Relaxed point defects in Ga3NaLi2Mg6Te12 (I-42m)

Each is one defect in a periodic cell, named by the atoms that it adds and removes. Nearby atoms may have rearranged, and its site needn't be the most stable one. Unless it was free, the lattice is the bulk crystal's, which may come from another functional.

Te in place of one Na atom (Ga12Li8Mg24Na3Te49, charge -2, atomic moments summing to 0.6 μB), relaxed in r2SCAN+rVV10:
96
Lattice="0 13.0262 0 13.0262 0 0 3.2566 3.2566 -18.2732" pbc="T T T"
Ga 3.336 3.396 -18.264
Ga 9.62 9.68 -18.261
Ga 10.154 15.895 -18.057
Na 13.426 12.605 -17.691
Te 4.865 4.957 -16.841
Te 8.064 8.151 -16.833
Te 14.748 8.288 -16.684
Te 4.729 11.306 -16.68
Te 11.313 4.717 -16.606
Te 11.11 11.129 -16.631
Te 8.303 14.749 -16.599
Te 14.908 14.926 -16.641
Mg 9.654 6.54 -15.253
Mg 6.476 3.376 -15.247
Mg 3.264 6.512 -15.215
Mg 6.503 9.756 -15.215
Mg 13.094 3.28 -15.072
Mg 12.962 9.691 -15.14
Mg 9.733 12.956 -15.074
Mg 3.322 13.088 -15.133
Te 14.523 11.517 -13.669
Te 8.034 4.994 -13.582
Te 11.391 8.015 -13.597
Te 4.933 8.084 -13.594
Te 11.477 14.568 -13.59
Te 4.996 14.664 -13.593
Te 14.628 4.991 -13.529
Te 8.015 11.428 -13.533
Li 9.745 3.27 -12.19
Ga 12.994 6.517 -12.156
Li 3.215 9.81 -12.215
Ga 6.492 13.06 -12.151
Li 3.272 3.265 -12.098
Ga 6.481 6.548 -12.145
Li 9.75 9.746 -12.123
Ga 13.012 13.023 -12.134
Te 4.949 4.989 -10.666
Te 11.431 4.965 -10.716
Te 8.031 8.094 -10.665
Te 14.528 8.128 -10.741
Te 4.9 11.512 -10.73
Te 11.436 11.475 -10.691
Te 8.058 14.61 -10.711
Te 14.571 14.58 -10.687
Mg 12.981 3.263 -9.151
Mg 3.207 6.572 -9.169
Mg 6.512 3.279 -9.108
Mg 9.75 6.528 -9.125
Mg 6.465 9.836 -9.141
Mg 12.987 9.778 -9.11
Mg 3.227 13.027 -9.089
Mg 9.717 13.037 -9.125
Te 4.801 1.714 -7.563
Te 11.267 1.73 -7.604
Te 8.218 4.834 -7.558
Te 1.625 4.879 -7.636
Te 4.751 8.278 -7.619
Te 1.657 11.32 -7.553
Te 11.273 8.242 -7.541
Te 8.138 11.385 -7.535
Li 6.513 6.617 -6.252
Ga 3.198 3.319 -6.194
Li 12.917 13.01 -6.218
Ga 9.756 3.266 -6.069
Li 12.982 6.544 -6.07
Ga 3.227 9.777 -6.067
Ga 9.705 9.808 -6.095
Li 6.465 13.065 -5.957
Te 1.564 1.731 -4.895
Te 4.787 4.949 -4.893
Te 8.11 8.287 -4.677
Te 11.233 11.398 -4.674
Te 8.191 1.811 -4.574
Te 11.291 4.853 -4.623
Te 1.651 8.234 -4.623
Te 4.687 11.341 -4.577
Mg 6.181 3.326 -3.051
Mg 13.096 3.299 -3.11
Mg 3.212 6.433 -3.107
Mg 9.651 6.555 -3.101
Mg 12.974 9.867 -3.096
Mg 6.541 9.898 -2.953
Mg 9.633 12.982 -2.955
Mg 3.179 13.356 -3.047
Te 5.96 0.555 -1.971
Te 11.491 8.029 -1.652
Te 11.539 1.51 -1.6
Te 3.856 2.654 -1.62
Te 7.89 4.999 -1.578
Te 4.991 7.992 -1.592
Te 1.507 11.637 -1.579
Te 1.652 4.853 -1.426
Te 8.476 11.054 -1.23
Ga 0.017 6.494 -0.071
Na 9.731 3.262 -0.022
Na 3.253 9.808 -0.011

Te in place of one Li atom (Ga12Li7Mg24Na4Te49, charge +1), loosely relaxed in r2SCAN+rVV10:
96
Lattice="0 13.0262 0 13.0262 0 0 3.2566 3.2566 -18.2732" pbc="T T T"
Na 13.034 6.502 -18.259
Na 13.029 13.011 -18.221
Na 6.523 13.05 -18.243
Te 4.759 4.75 -16.798
Te 11.295 4.705 -16.686
Te 8.271 8.252 -16.707
Te 14.835 8.281 -16.738
Te 11.236 11.222 -16.698
Te 4.714 11.273 -16.728
Te 8.291 14.835 -16.702
Te 14.814 14.807 -16.676
Mg 6.519 3.341 -15.203
Mg 3.365 6.545 -15.231
Mg 9.767 6.467 -15.19
Mg 13.039 9.729 -15.201
Mg 6.491 9.776 -15.215
Mg 3.144 12.941 -15.16
Mg 9.754 13.029 -15.19
Mg 12.981 3.137 -15.126
Te 14.422 5.175 -13.73
Te 5.131 14.398 -13.734
Te 8.062 4.976 -13.56
Te 11.463 8.039 -13.631
Te 4.981 8.091 -13.579
Te 14.511 11.416 -13.568
Te 8.05 11.46 -13.634
Te 11.434 14.505 -13.555
Te 3.859 3.887 -12.614
Li 9.802 9.798 -12.273
Li 9.782 3.244 -12.166
Ga 6.692 6.71 -12.172
Li 3.247 9.783 -12.163
Ga 6.576 12.921 -12.052
Ga 12.939 12.923 -12.071
Ga 12.92 6.593 -12.025
Te 14.528 14.516 -10.814
Te 11.459 4.926 -10.668
Te 14.56 8.11 -10.677
Te 8.207 8.2 -10.68
Te 4.934 11.449 -10.671
Te 11.373 11.373 -10.669
Te 8.084 14.569 -10.698
Te 5.187 5.237 -10.507
Mg 13.058 3.162 -9.184
Mg 3.173 13.046 -9.182
Mg 6.543 3.142 -9.051
Mg 9.782 6.509 -9.1
Mg 6.518 9.778 -9.103
Mg 12.977 9.771 -9.062
Mg 9.752 12.988 -9.092
Mg 3.111 6.578 -9.005
Te 4.757 1.663 -7.579
Te 11.324 1.684 -7.587
Te 1.648 4.757 -7.561
Te 8.187 4.811 -7.574
Te 4.815 8.205 -7.554
Te 1.687 11.337 -7.566
Te 11.324 8.175 -7.506
Te 8.178 11.328 -7.517
Ga 3.243 3.242 -6.111
Ga 9.767 3.24 -6.146
Li 6.505 6.503 -6.081
Li 13.016 6.476 -6.057
Ga 3.251 9.79 -6.121
Ga 9.753 9.757 -6.107
Li 6.472 13.024 -6.084
Li 13.017 13.032 -6.099
Te 1.709 1.693 -4.657
Te 8.212 1.7 -4.7
Te 4.798 4.788 -4.679
Te 11.287 4.78 -4.671
Te 1.714 8.215 -4.693
Te 8.202 8.213 -4.664
Te 4.798 11.309 -4.651
Te 11.31 11.313 -4.687
Mg 6.524 3.247 -3.121
Mg 13.005 3.236 -3.116
Mg 3.263 6.517 -3.123
Mg 9.75 6.501 -3.108
Mg 6.503 9.755 -3.085
Mg 13.018 9.758 -3.136
Mg 3.261 13.022 -3.084
Mg 9.748 13.006 -3.131
Te 5.064 1.471 -1.566
Te 11.514 1.464 -1.577
Te 1.462 5.042 -1.608
Te 7.998 5.004 -1.551
Te 11.514 8.013 -1.581
Te 1.478 11.513 -1.571
Te 8.018 11.51 -1.552
Te 5.009 7.99 -1.539
Na 3.269 3.281 -0.093
Ga 6.5 6.488 -0.005
Ga 13.016 6.531 -0.047
Ga 6.546 13.012 -0.006
Ga 13.014 13.009 -0.042

Te in place of one Li atom (Ga12Li7Mg24Na4Te49, charge -1), loosely relaxed in r2SCAN+rVV10:
96
Lattice="0 13.0262 0 13.0262 0 0 3.2566 3.2566 -18.2732" pbc="T T T"
Ga 16.254 16.257 -18.249
Te 11.319 4.709 -16.817
Te 8.276 8.277 -16.757
Te 4.713 11.319 -16.818
Te 4.736 4.735 -16.728
Te 14.836 8.293 -16.685
Te 11.249 11.248 -16.729
Te 8.295 14.832 -16.685
Te 14.771 14.771 -16.697
Mg 9.841 6.494 -15.3
Mg 6.495 9.842 -15.297
Mg 13.01 3.252 -15.151
Mg 13.041 9.782 -15.175
Mg 3.252 13.01 -15.153
Mg 9.783 13.039 -15.174
Mg 6.456 3.235 -15.136
Mg 3.237 6.454 -15.134
Te 8.129 4.999 -13.717
Te 11.477 8.049 -13.678
Te 5 8.128 -13.714
Te 8.051 11.476 -13.676
Te 14.537 4.935 -13.62
Te 14.564 11.469 -13.579
Te 4.933 14.537 -13.621
Te 11.47 14.563 -13.579
Ga 6.874 6.873 -12.417
Li 9.954 9.952 -12.371
Ga 13.01 6.486 -12.213
Ga 6.487 13.012 -12.213
Li 9.748 3.269 -12.149
Li 3.269 9.748 -12.148
Ga 13.041 13.04 -12.1
Te 3.949 3.948 -10.759
Te 8.371 8.367 -10.788
Te 11.463 4.947 -10.714
Te 14.585 8.001 -10.739
Te 4.948 11.462 -10.714
Te 11.474 11.471 -10.678
Te 8.004 14.585 -10.738
Te 14.613 14.612 -10.71
Te 5.878 5.878 -10.277
Mg 6.233 3.111 -9.216
Mg 3.113 6.235 -9.215
Mg 9.701 6.458 -9.167
Mg 6.463 9.701 -9.169
Mg 13.017 9.69 -9.156
Mg 9.693 13.016 -9.155
Mg 13.021 3.236 -9.121
Mg 3.236 13.018 -9.121
Te 11.313 1.636 -7.585
Te 8.174 4.644 -7.625
Te 11.297 8.145 -7.574
Te 4.645 8.174 -7.625
Te 1.635 11.311 -7.586
Te 8.147 11.295 -7.574
Te 4.791 1.553 -7.395
Te 1.557 4.788 -7.394
Ga 9.757 3.202 -6.153
Li 6.455 6.453 -6.248
Ga 9.735 9.733 -6.179
Ga 3.203 9.757 -6.152
Ga 3.198 3.194 -6.1
Li 12.993 12.992 -6.107
Li 12.943 6.524 -5.987
Li 6.528 12.94 -5.986
Te 8.164 8.163 -4.761
Te 8.229 1.671 -4.653
Te 11.258 4.75 -4.654
Te 4.778 4.773 -4.699
Te 1.673 8.227 -4.653
Te 4.751 11.257 -4.652
Te 11.27 11.27 -4.695
Te 1.659 1.656 -4.628
Mg 9.708 6.491 -3.158
Mg 6.494 9.707 -3.159
Mg 6.496 3.231 -3.141
Mg 12.982 3.223 -3.104
Mg 3.236 6.493 -3.145
Mg 12.98 9.754 -3.105
Mg 3.224 12.979 -3.1
Mg 9.755 12.98 -3.105
Te 11.512 1.445 -1.554
Te 5.01 1.458 -1.588
Te 1.456 5.015 -1.595
Te 7.979 5.003 -1.579
Te 5.007 7.976 -1.581
Te 11.479 7.967 -1.597
Te 1.444 11.511 -1.55
Te 7.967 11.48 -1.597
Na 3.238 3.249 -0.04
Na 9.821 3.307 -0.012
Ga 6.508 6.505 -0.028
Ga 13.004 6.511 -0.037
Na 3.312 9.821 -0.015
Na 9.766 9.767 -0.004
Ga 6.51 13.003 -0.036

Te in place of one Li atom (Ga12Li7Mg24Na4Te49, charge -3), loosely relaxed in r2SCAN+rVV10:
96
Lattice="0 13.0262 0 13.0262 0 0 3.2566 3.2566 -18.2732" pbc="T T T"
Ga 9.842 9.666 -18.194
Ga 3.388 9.82 -18.211
Ga 9.712 16.114 -18.235
Na 13.062 6.454 -18.013
Te 4.91 4.736 -16.93
Te 14.826 14.661 -16.899
Te 11.204 4.495 -16.713
Te 8.433 8.113 -16.653
Te 15.012 8.311 -16.691
Te 11.385 11.085 -16.65
Te 4.872 11.304 -16.612
Te 8.213 14.655 -16.627
Mg 6.425 3.241 -15.09
Mg 13.378 3.315 -15.086
Mg 3.242 6.182 -15.105
Mg 6.621 9.65 -15.136
Mg 9.874 12.928 -15.138
Mg 3.281 13.116 -15.077
Mg 10.169 6.571 -14.937
Mg 12.945 9.369 -14.933
Te 13.14 6.344 -14.498
Te 8.123 5.011 -13.652
Te 14.513 11.421 -13.661
Te 11.591 14.583 -13.664
Te 2.516 4.04 -13.571
Te 4.97 7.951 -13.644
Te 8.166 11.37 -13.594
Te 4.743 14.807 -13.383
Te 10.844 8.685 -13.107
Ga 6.468 13.051 -12.397
Li 9.782 3.227 -12.228
Li 3.268 9.755 -12.237
Ga 6.526 6.463 -12.127
Ga 12.535 6.98 -12.061
Ga 13.065 13.024 -12.138
Li 9.357 10.179 -11.507
Te 4.962 11.41 -10.757
Te 8.119 14.547 -10.76
Te 5.014 4.889 -10.708
Te 11.441 4.982 -10.718
Te 14.543 8.082 -10.738
Te 14.638 14.546 -10.725
Te 7.957 8.01 -10.522
Te 11.521 11.587 -10.53
Mg 13.089 3.238 -9.253
Mg 3.255 6.427 -9.276
Mg 6.571 3.198 -9.211
Mg 3.265 12.955 -9.219
Mg 9.741 6.449 -9.095
Mg 6.375 9.755 -9.098
Mg 13.062 9.777 -9.119
Mg 9.76 13.133 -9.085
Te 4.843 1.633 -7.61
Te 11.404 1.738 -7.555
Te 1.719 4.785 -7.604
Te 4.746 8.109 -7.571
Te 11.351 8.176 -7.572
Te 8.207 11.295 -7.602
Te 8.208 4.741 -7.522
Te 1.708 11.329 -7.526
Ga 3.293 3.208 -6.194
Ga 3.239 9.708 -6.158
Ga 9.764 9.735 -6.162
Ga 9.82 3.235 -6.111
Li 6.51 6.458 -6.132
Li 13.052 6.462 -6.116
Li 6.524 12.988 -6.108
Li 13.026 13.02 -6.09
Te 8.279 1.646 -4.677
Te 1.729 1.707 -4.685
Te 4.849 4.722 -4.683
Te 8.258 8.137 -4.696
Te 1.723 8.167 -4.672
Te 4.829 11.22 -4.707
Te 11.292 11.293 -4.689
Te 11.362 4.778 -4.644
Mg 13.018 9.732 -3.151
Mg 3.29 12.981 -3.187
Mg 6.578 3.182 -3.093
Mg 3.321 6.466 -3.139
Mg 9.815 6.461 -3.059
Mg 6.52 9.655 -3.137
Mg 13.064 3.237 -3.049
Mg 9.768 12.972 -3.037
Te 1.511 11.503 -1.68
Te 5.081 1.358 -1.634
Te 1.557 5.046 -1.575
Te 11.613 7.965 -1.574
Te 7.967 11.417 -1.594
Te 11.54 1.474 -1.532
Te 8.083 4.921 -1.52
Te 5.095 7.888 -1.538
Na 3.432 3.284 -0.138
Na 3.273 9.731 -0.092
Na 9.725 9.63 -0.044
Ga 0.07 12.97 -0.026

Te in place of one Li atom (Ga12Li7Mg24Na4Te49, charge +2, atomic moments summing to 0.6 μB), loosely relaxed in r2SCAN+rVV10:
96
Lattice="0 13.0262 0 13.0262 0 0 3.2566 3.2566 -18.2732" pbc="T T T"
Na 6.513 6.517 -18.27
Te 11.259 4.736 -16.73
Te 4.714 4.754 -16.716
Te 8.287 8.302 -16.722
Te 14.817 8.284 -16.721
Te 4.732 11.287 -16.74
Te 11.25 11.26 -16.744
Te 8.264 14.82 -16.734
Te 14.794 14.833 -16.712
Mg 6.591 3.402 -15.258
Mg 3.121 12.952 -15.259
Mg 12.989 3.231 -15.189
Mg 3.292 6.55 -15.183
Mg 9.783 6.522 -15.226
Mg 6.495 9.785 -15.23
Mg 13.019 9.762 -15.234
Mg 9.762 13.04 -15.241
Te 8.047 11.499 -13.659
Te 5.129 14.418 -13.708
Te 8.103 5 -13.592
Te 14.486 5.058 -13.622
Te 11.497 8.05 -13.648
Te 4.976 8.104 -13.614
Te 14.546 11.436 -13.598
Te 11.432 14.569 -13.623
Li 9.77 9.771 -12.272
Li 9.778 3.263 -12.165
Ga 6.66 6.689 -12.235
Li 3.254 9.762 -12.164
Ga 12.855 12.886 -12.248
Ga 12.966 6.58 -12.067
Ga 6.632 12.915 -12.004
Te 3.575 2.952 -11.855
Te 11.43 4.968 -10.702
Te 14.574 8.113 -10.697
Te 8.145 8.163 -10.693
Te 4.945 11.444 -10.69
Te 11.381 11.399 -10.703
Te 8.102 14.598 -10.683
Te 5.186 5.178 -10.603
Te 14.365 14.362 -10.616
Mg 12.954 3.317 -9.087
Mg 9.77 6.536 -9.097
Mg 3.191 6.582 -9.082
Mg 6.522 9.773 -9.084
Mg 12.995 9.769 -9.099
Mg 3.283 12.965 -9.055
Mg 9.767 13.006 -9.084
Mg 6.576 3.224 -9.048
Te 4.803 1.705 -7.578
Te 11.341 1.679 -7.556
Te 1.705 4.801 -7.591
Te 4.819 8.206 -7.555
Te 8.23 4.828 -7.542
Te 11.328 8.207 -7.537
Te 1.67 11.32 -7.546
Te 8.199 11.334 -7.533
Ga 3.25 3.255 -6.111
Ga 9.786 3.251 -6.108
Li 6.517 6.514 -6.081
Li 13.033 6.502 -6.105
Ga 3.243 9.763 -6.112
Ga 9.766 9.767 -6.104
Li 6.501 13.034 -6.091
Li 13.021 13.018 -6.059
Te 1.703 1.713 -4.678
Te 8.224 1.705 -4.685
Te 4.803 4.803 -4.695
Te 11.331 4.802 -4.678
Te 1.701 8.213 -4.68
Te 8.219 8.22 -4.674
Te 4.791 11.319 -4.687
Te 11.306 11.314 -4.661
Mg 6.513 3.256 -3.13
Mg 13.03 3.262 -3.105
Mg 3.253 6.507 -3.127
Mg 9.766 6.503 -3.121
Mg 6.504 9.771 -3.127
Mg 13.018 9.762 -3.114
Mg 3.256 13.033 -3.117
Mg 9.76 13.025 -3.107
Te 5.019 1.502 -1.573
Te 11.532 1.494 -1.567
Te 1.498 5.028 -1.562
Te 7.998 5.015 -1.576
Te 5.022 7.992 -1.59
Te 11.525 7.997 -1.567
Te 1.484 11.54 -1.574
Te 7.987 11.533 -1.57
Ga 6.511 0.013 -0.044
Na 9.77 3.268 -0.005
Ga 6.512 6.513 -0.046
Ga 13.024 6.516 -0.04
Na 3.27 9.774 -0.043
Na 9.776 9.789 -0.009
Ga 13.027 13.031 -0.045

Te in place of one Li atom (Ga12Li7Mg24Na4Te49, charge -2, atomic moments summing to 0.6 μB), loosely relaxed in r2SCAN+rVV10:
96
Lattice="0 13.0262 0 13.0262 0 0 3.2566 3.2566 -18.2732" pbc="T T T"
Ga 9.736 16.198 -18.252
Ga 9.832 9.677 -18.193
Ga 3.318 9.791 -18.242
Na 13.082 6.447 -18.068
Te 4.905 4.708 -16.927
Te 14.825 14.626 -16.933
Te 11.258 4.536 -16.677
Te 8.386 8.15 -16.65
Te 14.987 8.265 -16.666
Te 4.827 11.273 -16.673
Te 8.252 14.693 -16.683
Te 11.353 11.125 -16.646
Mg 6.548 9.664 -15.159
Mg 9.85 12.973 -15.158
Mg 6.467 3.214 -15.136
Mg 13.353 3.174 -15.1
Mg 3.317 6.166 -15.091
Mg 3.291 13.074 -15.133
Mg 10.026 6.485 -15.008
Mg 13.041 9.51 -15.006
Te 13.426 6.087 -14.305
Te 8.051 11.467 -13.652
Te 2.533 3.958 -13.571
Te 8.089 4.969 -13.623
Te 4.951 7.957 -13.616
Te 14.556 11.452 -13.626
Te 11.563 14.568 -13.62
Te 4.827 14.709 -13.457
Te 11.006 8.522 -13.298
Li 9.789 3.245 -12.196
Li 3.251 9.744 -12.205
Ga 6.471 13.053 -12.227
Ga 6.524 6.472 -12.11
Ga 13.05 13.007 -12.107
Ga 12.628 6.897 -12
Li 9.434 10.091 -11.821
Te 4.991 4.905 -10.711
Te 11.427 4.98 -10.663
Te 14.544 8.108 -10.669
Te 4.941 11.432 -10.72
Te 14.617 14.538 -10.709
Te 8.098 14.575 -10.718
Te 8.021 8.051 -10.608
Te 11.47 11.509 -10.605
Mg 6.531 3.241 -9.167
Mg 13.086 3.234 -9.209
Mg 3.27 6.45 -9.224
Mg 3.246 12.99 -9.163
Mg 9.724 6.489 -9.072
Mg 6.446 9.765 -9.117
Mg 13.03 9.803 -9.073
Mg 9.758 13.074 -9.103
Te 4.84 1.654 -7.583
Te 11.373 1.719 -7.578
Te 1.717 4.799 -7.588
Te 4.783 8.154 -7.584
Te 8.204 11.306 -7.573
Te 8.185 4.779 -7.515
Te 11.338 8.188 -7.541
Te 1.705 11.342 -7.507
Ga 3.286 3.232 -6.169
Ga 9.799 3.236 -6.133
Li 6.493 6.499 -6.103
Li 13.05 6.47 -6.103
Ga 3.256 9.725 -6.145
Ga 9.757 9.746 -6.13
Li 6.523 13 -6.093
Li 13.019 13.038 -6.081
Te 1.731 1.71 -4.684
Te 8.267 1.667 -4.683
Te 4.842 4.752 -4.674
Te 11.344 4.771 -4.667
Te 1.739 8.167 -4.677
Te 8.238 8.166 -4.67
Te 4.836 11.242 -4.693
Te 11.307 11.296 -4.681
Mg 13.023 9.717 -3.156
Mg 3.293 12.995 -3.175
Mg 6.574 3.211 -3.103
Mg 13.052 3.236 -3.079
Mg 9.785 6.445 -3.085
Mg 3.314 6.479 -3.11
Mg 6.522 9.697 -3.101
Mg 9.783 12.994 -3.068
Te 1.513 11.497 -1.684
Te 5.069 1.407 -1.627
Te 1.52 5.042 -1.583
Te 11.578 7.949 -1.601
Te 7.979 11.483 -1.587
Te 11.551 1.473 -1.544
Te 8.072 4.926 -1.5
Te 5.095 7.906 -1.521
Na 3.388 3.3 -0.132
Na 9.692 9.624 -0.092
Na 3.266 9.739 -0.083
Ga 0.064 12.958 -0.052

Te in place of one Mg atom (Ga12Li8Mg23Na4Te49, charge +2), relaxed in r2SCAN+rVV10:
96
Lattice="0 13.0262 0 13.0262 0 0 3.2566 3.2566 -18.2732" pbc="T T T"
Na 6.51 13.031 -18.271
Te 4.748 4.738 -16.73
Te 11.251 4.737 -16.713
Te 8.292 8.288 -16.707
Te 14.79 8.287 -16.727
Te 4.73 11.268 -16.713
Te 11.256 11.26 -16.711
Te 8.288 14.793 -16.711
Te 14.808 14.785 -16.709
Mg 6.508 3.249 -15.198
Mg 13.017 3.231 -15.197
Mg 3.257 6.514 -15.222
Mg 9.774 6.512 -15.188
Mg 6.524 9.8 -15.198
Mg 13.036 9.781 -15.195
Mg 3.258 13.026 -15.152
Mg 9.772 13.026 -15.17
Te 8.067 4.949 -13.605
Te 14.584 4.955 -13.636
Te 4.958 8.074 -13.637
Te 11.476 8.08 -13.605
Te 8.06 11.485 -13.598
Te 14.569 11.466 -13.585
Te 4.977 14.589 -13.59
Te 11.483 14.57 -13.599
Ga 12.955 6.425 -12.251
Ga 6.586 6.606 -12.25
Li 3.172 3.185 -12.234
Li 9.779 3.239 -12.176
Li 3.348 9.84 -12.229
Li 9.763 9.789 -12.174
Ga 6.528 13.039 -12.16
Ga 13.014 13.017 -12.158
Te 5.047 4.859 -10.855
Te 14.496 8.171 -10.857
Te 11.456 4.953 -10.709
Te 8.083 8.08 -10.707
Te 4.954 11.491 -10.713
Te 11.457 11.465 -10.714
Te 8.086 14.591 -10.715
Te 14.588 14.566 -10.715
Mg 12.969 3.187 -9.208
Mg 6.571 9.845 -9.206
Mg 6.583 3.203 -9.071
Te 3.257 6.512 -9.139
Mg 9.768 6.514 -9.135
Mg 12.957 9.824 -9.069
Mg 3.255 13.025 -9.143
Mg 9.77 13.026 -9.133
Te 4.819 1.687 -7.573
Te 11.335 1.685 -7.561
Te 8.231 4.818 -7.564
Te 11.304 8.21 -7.564
Te 1.69 11.34 -7.568
Te 8.203 11.343 -7.558
Te 1.574 4.713 -7.421
Te 4.933 8.316 -7.425
Ga 9.782 3.242 -6.119
Ga 9.754 9.782 -6.118
Li 6.525 13.033 -6.093
Li 13.007 13.021 -6.093
Ga 3.337 3.187 -6.04
Li 6.586 6.431 -6.039
Li 12.941 6.601 -6.032
Ga 3.173 9.838 -6.036
Te 1.693 1.705 -4.672
Te 8.228 1.707 -4.682
Te 4.813 4.81 -4.652
Te 11.328 4.79 -4.679
Te 1.7 8.211 -4.65
Te 8.21 8.23 -4.68
Te 4.819 11.318 -4.668
Te 11.31 11.314 -4.682
Mg 6.538 3.244 -3.09
Mg 13.02 3.258 -3.074
Mg 3.257 6.507 -3.064
Mg 9.767 6.509 -3.118
Mg 6.516 9.759 -3.075
Mg 12.999 9.776 -3.089
Mg 3.254 13.025 -3.09
Mg 9.768 13.022 -3.106
Te 5.031 1.479 -1.572
Te 11.536 1.476 -1.561
Te 8.006 5.031 -1.567
Te 11.526 7.994 -1.57
Te 1.482 11.536 -1.572
Te 7.998 11.541 -1.563
Te 1.482 5.025 -1.548
Te 5.027 7.994 -1.548
Na 3.272 3.256 -0.002
Na 9.765 3.251 -0.007
Ga 6.526 6.511 0.002
Ga 13.019 6.525 -0.005
Na 9.77 9.771 0.001
Ga 6.509 13.019 -0.004
Ga 13.024 13.017 -0.006

Te in place of one Ga atom (Ga11Li8Mg24Na4Te49, charge +3), loosely relaxed in r2SCAN+rVV10:
96
Lattice="0 13.0262 0 13.0262 0 0 3.2566 3.2566 -18.2732" pbc="T T T"
Na 6.372 6.655 -18.238
Ga 9.556 9.919 -18.214
Ga 16.068 3.512 -18.145
Ga 9.823 16.223 -18.108
Te 14.777 8.242 -16.838
Te 11.303 11.199 -16.784
Te 4.793 11.274 -16.833
Te 14.847 14.729 -16.761
Te 11.337 4.744 -16.678
Te 4.761 4.757 -16.683
Te 8.284 8.258 -16.697
Te 8.275 14.709 -16.681
Mg 13.103 3.221 -15.157
Mg 3.237 6.554 -15.171
Mg 13.083 9.724 -15.188
Mg 6.513 9.797 -15.176
Mg 9.794 12.929 -15.162
Mg 3.32 12.962 -15.175
Mg 6.543 3.22 -15.133
Mg 9.81 6.485 -15.132
Te 11.499 14.539 -13.651
Te 8.07 4.96 -13.617
Te 14.612 4.961 -13.608
Te 4.955 8.097 -13.615
Te 11.519 8.054 -13.609
Te 8.073 11.44 -13.57
Te 14.605 11.449 -13.637
Te 4.983 14.537 -13.607
Li 3.286 3.244 -12.216
Li 9.79 3.232 -12.188
Ga 6.527 6.532 -12.196
Ga 13.05 6.491 -12.167
Li 9.8 9.741 -12.16
Ga 13.045 12.996 -12.2
Li 3.267 9.787 -12.129
Ga 6.537 13.016 -12.144
Te 4.973 4.942 -10.775
Te 14.611 14.583 -10.779
Te 11.488 4.953 -10.708
Te 8.088 8.048 -10.73
Te 14.58 8.058 -10.7
Te 4.977 11.494 -10.657
Te 11.509 11.452 -10.738
Te 8.085 14.578 -10.686
Mg 3.38 6.589 -9.256
Mg 12.984 3.161 -9.24
Mg 6.606 3.364 -9.213
Mg 9.794 6.52 -9.15
Mg 6.53 9.725 -9.172
Mg 3.17 12.983 -9.192
Mg 9.84 13.022 -9.178
Mg 13.027 9.759 -9.143
Te 1.651 4.917 -7.726
Te 8.231 11.326 -7.672
Te 4.832 1.727 -7.631
Te 4.872 8.154 -7.551
Te 11.35 8.199 -7.556
Te 11.408 1.656 -7.546
Te 8.257 4.817 -7.542
Te 1.708 11.311 -7.545
Ga 9.817 3.228 -6.167
Ga 3.289 9.736 -6.178
Ga 9.743 9.788 -6.215
Li 6.619 6.532 -6.101
Li 12.99 12.908 -6.093
Li 6.599 12.953 -6.149
Te 3.195 3.339 -6.02
Li 12.998 6.548 -6.021
Te 8.327 1.57 -4.752
Te 4.954 11.212 -4.758
Te 11.388 4.691 -4.662
Te 1.81 8.179 -4.673
Te 8.261 8.239 -4.722
Te 11.275 11.291 -4.722
Te 5.262 4.853 -4.219
Te 1.503 1.062 -4.003
Mg 9.857 6.536 -3.256
Mg 12.955 9.666 -3.289
Mg 6.567 9.681 -3.067
Mg 9.832 12.977 -3.052
Mg 3.348 6.608 -2.966
Mg 6.71 2.768 -2.943
Mg 12.877 3.155 -2.886
Mg 3.763 12.794 -2.927
Te 7.492 5.329 -2.031
Te 1.135 12.028 -1.963
Te 1.451 5.06 -1.684
Te 11.51 8.026 -1.583
Te 7.936 11.587 -1.591
Te 4.847 8.28 -1.383
Te 5.003 1.499 -1.267
Te 11.185 1.672 -1.321
Na 9.714 9.826 -0.059
Na 2.899 10.194 -0.079
Na 9.261 3.695 -0.047
Ga 13.021 6.523 -0.049
